Relaxed structures from a DFT study of the reaction O-H* + WF6 → O-WF5* + HF (first ligand exchange) on hydroxylated monoclinic HfO2(-111), with 2.3 terminal OH and 2.3 bridging OH per nm²

They can include metastable forms and reference structures, such as a clean host or a free molecule. Learned potentials proposed many of the starting structures, and made any amorphous part.

A slab (F5H11Hf36O78W), relaxed in r2SCAN+rVV10 with the first 45 atoms held:
131
Lattice="11.8704 0 0 -4.9449 11.0328 0 0 0 27.5" pbc="T T F"
H 5.751 0.775 6.004
H 0.148 4.439 6
H 6.411 8.122 6.001
O 6.536 0.742 6.556
O 0.933 4.409 6.553
O 7.196 8.091 6.554
H 7.313 2.317 6.789
H 1.708 5.995 6.787
H -3.897 9.674 6.787
O 7.827 3.063 7.194
O 2.221 6.74 7.193
O -3.384 10.418 7.194
O 10.59 0.437 7.717
O 4.985 4.115 7.717
O -0.62 7.793 7.717
O 4.18 0.523 7.891
O -1.425 4.201 7.891
O 4.84 7.878 7.891
O 1.743 1.992 8.309
Hf 9.5 2.307 8.263
O 8.008 5.67 8.308
Hf 3.895 5.984 8.263
O 2.403 9.348 8.307
Hf -1.71 9.662 8.263
Hf 6.26 0.164 8.485
O 8.253 0.694 8.528
Hf 3.756 2.563 8.468
Hf 0.655 3.841 8.484
O 2.648 4.372 8.528
Hf -1.849 6.241 8.467
Hf 6.92 7.519 8.484
O -2.957 8.05 8.527
Hf 4.416 9.918 8.467
Hf 0.508 0.409 8.787
Hf 6.774 4.087 8.787
Hf 1.168 7.764 8.787
O 5.817 2.116 9.188
O 0.213 5.793 9.187
O 6.478 9.47 9.187
O -0.556 2.245 9.378
O 5.71 5.923 9.378
O 0.104 9.6 9.378
O 8.502 3.201 9.728
O 2.897 6.879 9.728
O -2.708 10.556 9.728
O 3.712 2.776 10.434
O -1.903 6.466 10.43
O 4.358 10.122 10.434
O 6.616 0.158 10.81
O 1.011 3.818 10.79
O 7.291 7.529 10.797
O 0.858 7.664 10.942
O 0.203 0.292 10.956
O 6.475 3.98 10.951
Hf 5.498 1.983 11.292
Hf -0.113 5.656 11.297
Hf 6.153 9.328 11.277
Hf 6.002 5.976 11.536
O 4.222 0.418 11.577
Hf -0.286 2.284 11.587
O -1.387 4.083 11.552
O 4.873 7.766 11.565
Hf 0.379 9.645 11.6
O 9.607 1.667 11.68
Hf 8.523 3.506 11.736
O 4.039 5.347 11.71
Hf 2.898 7.165 11.747
O -1.585 9.049 11.712
Hf -2.688 10.878 11.759
Hf 8.356 0.106 11.998
Hf 2.747 3.792 11.974
Hf -2.8 7.461 12.008
O 1.756 1.812 12.35
O 8.047 5.506 12.338
O 2.399 9.14 12.354
O 1.63 5.627 12.49
O 7.228 1.954 12.557
O -3.979 9.312 12.557
O -1.056 6.623 12.846
O 5.185 10.287 12.846
O 4.531 2.914 12.87
O -0.31 2.545 13.612
O 6.028 6.332 13.554
O 0.344 9.967 13.666
O 8.87 3.541 13.82
O 3.216 7.177 13.904
O -2.37 10.922 13.904
O 2.42 3.693 14.055
O 3.036 10.994 14.09
O -3.047 7.407 14.156
Hf 1.427 1.718 14.497
Hf 7.764 5.379 14.452
Hf 2.115 9.014 14.484
Hf 7.684 2.014 14.732
O 6.505 3.844 14.746
Hf -3.664 9.358 14.687
Hf 4.508 3.285 14.806
O -0.036 4.984 14.797
Hf 1.978 5.581 14.804
Hf 5.122 10.497 14.797
Hf -1.056 6.704 14.904
O 0.897 7.405 14.916
O 6.291 8.728 14.852
O 0.238 0.083 14.999
Hf 4.997 7.13 15.045
O 9.701 1.406 15.182
O 5.737 1.534 15.177
Hf -1.398 3.384 15.213
Hf -0.562 11.027 15.217
O 4.071 5.254 15.409
O 3.257 1.774 15.494
O 9.484 5.277 15.55
O 3.908 8.955 15.568
O -1.835 9.391 15.804
O 0.391 2.668 16.131
O 6.666 6.274 16.099
O 1.149 9.964 16.054
O 8.551 2.985 16.442
H 0.899 3.409 16.547
H 7.199 6.9 16.615
O 1.716 5.007 16.721
F -3.778 8.508 16.709
H 8.131 3.732 16.881
F -1.126 7.321 16.878
H 1.234 9.864 17.006
H 2.461 4.995 17.327
F -0.806 10.913 17.296
W -2.034 9.16 17.719
O -3.033 10.372 18.326
F -2.712 7.801 18.781
F -0.543 9.057 18.808
